Relaxed point defects in Mg3ZnS4 (P-43m)

Each is one defect in a periodic cell, named by the atoms that it adds and removes. Nearby atoms may have rearranged, and its site needn't be the most stable one. Unless it was free, the lattice is the bulk crystal's, which may come from another functional.

One interstitial Mg atom (Mg37S48Zn12, charge +2), relaxed in r2SCAN:
97
Lattice="5.5947 11.1893 5.5947 5.5947 5.5947 -11.1893 -5.5947 11.1893 -5.5947" pbc="T T T"
Mg 2.795 16.765 -13.74
S 4.2 12.553 -12.546
S 1.323 15.364 -12.499
S 4.26 18.169 -12.499
Zn 5.581 11.221 -11.178
Zn -0.011 16.776 -11.151
Mg 2.786 19.584 -11.151
Zn 5.566 22.328 -11.193
Mg 2.787 13.953 -11.142
Zn 5.613 16.764 -11.148
S 4.249 9.806 -9.842
S 1.346 12.514 -9.799
S -1.397 15.416 -9.814
S 4.229 15.401 -9.823
S 1.357 18.13 -9.816
S 4.223 21.002 -9.808
S 6.922 23.678 -9.792
Mg 2.828 11.173 -8.402
Mg 8.39 11.216 -8.368
Mg 0.03 14.028 -8.438
Mg 5.596 13.98 -8.388
Mg 2.793 16.76 -8.394
Mg 0 19.575 -8.392
Mg 5.593 19.561 -8.396
Mg 8.395 22.338 -8.377
Mg 2.786 22.363 -8.389
Mg 5.584 25.133 -8.371
Mg 5.565 8.432 -8.34
S 4.248 6.93 -6.968
S 1.382 9.785 -6.987
S 6.976 9.819 -6.958
S -1.415 12.536 -6.957
S 4.238 12.533 -6.967
S 1.351 15.4 -6.95
S 6.965 15.406 -6.965
S 4.235 18.116 -6.98
S 1.362 20.997 -6.959
S 6.961 20.991 -6.962
S 4.219 23.721 -6.949
Mg 2.831 8.371 -5.596
Mg -2.799 11.176 -5.594
Zn 0.212 11.176 -5.596
Zn 5.595 11.181 -5.595
Mg 2.826 13.981 -5.613
Mg 8.362 13.96 -5.599
Mg -2.796 14.22 -5.591
Zn 0.016 16.81 -5.61
Zn 5.596 16.769 -5.616
Zn 10.972 16.769 -5.6
Mg 2.804 19.544 -5.641
Mg 8.38 19.576 -5.594
Zn 5.611 22.366 -5.626
S 1.352 6.972 -4.254
S 4.247 15.397 -4.251
S 6.973 18.122 -4.251
S 4.267 20.959 -4.283
S -1.415 9.811 -4.235
S 4.234 9.812 -4.237
S -4.185 12.537 -4.232
S 6.956 12.531 -4.232
S 1.384 12.564 -4.213
S 9.81 15.38 -4.209
S -1.327 15.465 -4.193
S 1.39 18.141 -4.238
Mg 2.796 22.359 -3.044
Mg -0.034 19.519 -2.856
Mg 2.791 5.629 -2.811
Mg 2.819 11.166 -2.789
Mg 0.004 13.991 -2.774
Mg 5.595 13.966 -2.809
Mg 2.804 16.733 -2.832
Mg 8.378 16.778 -2.795
Mg 5.608 19.538 -2.831
Mg 0.035 8.333 -2.741
S 1.328 4.274 -1.397
S 4.227 6.96 -1.365
S 1.356 9.82 -1.367
S 4.225 12.548 -1.374
S 1.372 15.416 -1.364
S 6.965 15.404 -1.381
S 4.269 18.084 -1.41
S 1.413 21.004 -1.362
S -1.348 18.157 -1.349
Mg 2.797 8.389 0.002
Zn 5.577 11.169 -0.042
Mg 2.799 13.976 -0.006
Mg 8.392 13.99 -0.024
Zn 5.624 16.742 -0.007
Mg 2.798 19.318 -0.006
S 6.921 12.573 1.315
S 1.365 6.957 1.366
S 4.241 9.821 1.364
S 1.374 12.547 1.365
S 4.228 15.42 1.35
Mg 2.779 11.165 2.779
Mg 5.591 14.001 2.769
S 4.218 12.565 4.198

One Zn vacancy (Mg36S48Zn11, charge -2), relaxed in r2SCAN:
95
Lattice="5.5947 11.1893 5.5947 5.5947 5.5947 -11.1893 -5.5947 11.1893 -5.5947" pbc="T T T"
S 1.379 15.419 -12.557
Zn -0.001 11.193 -11.194
Mg 2.795 13.993 -11.197
Zn 0.005 16.791 -11.227
Mg 2.799 19.596 -11.207
S 4.221 9.837 -9.817
S 1.371 12.566 -9.823
S -1.355 15.435 -9.831
S 4.23 15.418 -9.822
S 1.368 18.16 -9.834
S 4.234 21.021 -9.828
Mg -0.009 8.402 -8.39
Mg 5.636 8.371 -8.426
Mg 2.795 11.19 -8.395
Mg -0.006 13.989 -8.397
Mg 5.602 13.987 -8.388
Mg 2.807 16.801 -8.399
Mg 0.01 19.594 -8.393
Mg 5.612 19.592 -8.39
Mg 2.809 22.403 -8.395
Mg 5.553 25.216 -8.43
S 4.224 6.979 -6.958
S 1.359 9.841 -6.951
S -1.362 12.574 -6.966
S 4.218 12.564 -6.956
S 1.378 15.421 -6.977
S 6.957 15.413 -6.968
S 4.234 18.161 -6.96
S 1.368 21.031 -6.963
S 6.953 21.034 -6.952
S 6.938 9.852 -6.936
S 4.24 23.745 -6.947
Mg 2.801 2.807 -5.605
Zn -0.002 5.599 -5.598
Mg 2.793 8.394 -5.601
Zn -0.037 11.195 -5.59
Zn 5.584 11.2 -5.578
Mg -2.831 13.965 -5.554
Mg 2.797 14 -5.585
Mg 8.425 14.019 -5.551
Zn 0.018 16.795 -5.606
Zn 5.626 16.794 -5.597
Mg 2.803 19.602 -5.585
Mg 8.425 19.553 -5.637
S -1.341 15.447 -4.252
S 1.37 18.145 -4.253
S 1.367 6.971 -4.225
S -1.367 9.825 -4.216
S 4.213 9.826 -4.217
S -4.179 12.619 -4.18
S 1.356 12.565 -4.227
S 6.937 12.55 -4.226
S 4.228 15.437 -4.228
S 9.77 15.375 -4.181
S 6.953 18.167 -4.221
S 4.246 21.032 -4.239
Mg 2.795 5.595 -2.8
Mg -0.007 8.399 -2.801
Mg -2.832 11.244 -2.833
Mg 2.791 11.206 -2.788
Mg -0.017 14.001 -2.796
Mg 5.606 14.007 -2.793
Mg -2.796 16.771 -2.797
Mg 2.795 16.809 -2.787
Mg 8.425 16.751 -2.834
Mg 0.045 19.614 -2.765
Mg 2.762 22.346 -2.765
S 1.373 4.242 -1.375
S -1.364 6.965 -1.365
S 4.234 6.969 -1.378
S 1.368 9.823 -1.366
S 4.23 12.566 -1.362
S 1.363 15.426 -1.362
S 6.953 15.437 -1.351
S -1.377 18.146 -1.378
S 4.245 18.15 -1.356
S 1.415 20.97 -1.42
S -1.348 12.552 -1.349
Zn -0.005 5.574 -0.007
Mg 2.803 8.392 0.007
Zn 0.006 11.197 0.004
Zn 5.593 11.199 0.03
Mg 2.801 13.998 0.016
Zn 0.005 16.822 0.003
Mg 2.761 19.622 -0.043
S 1.364 6.954 1.363
S 4.222 9.818 1.361
S 1.355 12.554 1.354
S 6.97 12.573 1.357
S 4.239 15.44 1.356
S 1.378 18.153 1.376
Mg 2.834 11.235 2.833
Mg 5.554 13.959 2.828
Mg 2.798 16.78 2.796
S 4.181 12.611 4.179
